RbInC2O6 (R-3)

This crystal was built from RbAlC2O6 (R-3; itself a constructed crystal) by replacing Al by In.

We optimised the atoms and lattice with plane-wave r2SCAN in our DFT code, keeping the symmetry. For comparison we relaxed it with the hybrid HSE06 (our DFT code), PBEsol (our DFT code) and the machine-learned potential SevenNet-0.

Computing times, on virtual CPUs of a shared AMD EPYC server
Method | k-points | One run
r2SCAN (our DFT code) | 6×6×6 | 38 s on 1 CPU
PBEsol (our DFT code) | 6×6×6 | 23 s on 1 CPU
r2SCAN+D3(BJ) (our DFT code) | 6×6×6 | 24 s on 1 CPU
mBEEF (VASP) | 6×6×6 | not given
DD-r2SCANH (our DFT code) | 3×3×3 | 45 s on 1 CPU
HSE06 (our DFT code) | 3×3×3 | 33 s on 1 CPU
SevenNet-0 | n/a | under 1 s on 1 CPU
One run is the wall time to compute the 10-atom cell from scratch, at fixed geometry with those k-points, plus any analysis of its bands, orbitals and charges, which differs between methods. One run of DD-r2SCANH (our DFT code) leaves out the run for its permittivity. Semilocal runs correct the energies, forces and stresses of HSE06 (our DFT code) for a coarse k-mesh, and a single run's time leaves them out.

The formation energy's elemental references include diamond-cubic C. The HSE06 k-mesh is coarse, which can put its gap about 0.05 eV off.

data_RbInC2O6
_symmetry_space_group_name_H-M 'R-3'
_symmetry_Int_Tables_number 148
_cell_length_a 4.985
_cell_length_b 4.985
_cell_length_c 19.678
_cell_angle_alpha 90
_cell_angle_beta 90
_cell_angle_gamma 120
loop_
_atom_site_label
_atom_site_fract_x
_atom_site_fract_y
_atom_site_fract_z
C1 0 0 0.2277
O1 0.0371 0.2743 0.2295
In1 0 0 0.5
Rb1 0 0 0

Rb has 6 O at 2.87 Å; In has 6 O at 2.16 Å; C has 3 O at 1.29 Å.

At 0 K, r2SCAN finds no imaginary vibration at the zone centre.

Property | r2SCAN | HSE06 | PBEsol | SevenNet-0
Band gap (eV) | 4.11 | 5.31 | 3.40 | n/a
Formation energy (eV/atom) | −1.758 | −1.662 | −1.662 | −1.646
Volume per atom (Å³) | 14.12 | 14.25 | 14.04 | 14.92
Mean static permittivity | 6.9 | n/a | 7.4 | n/a
Bulk modulus (GPa) | n/a | 50 | 51 | 37
Harmonic-mean electron mass (m_e) | 0.848 | n/a | n/a | n/a
Long-wavelength refractive index | 1.61 | n/a | 1.67 | n/a
Shear modulus (GPa) | n/a | 23 | 22 | 17
Debye temperature from elasticity (K) | n/a | 339 | 331 | 299

In r2SCAN the gap is indirect; the valence edge is mainly O p. The hybrid DD-r2SCANH in our DFT code disagrees on the band gap, giving 7.90 eV.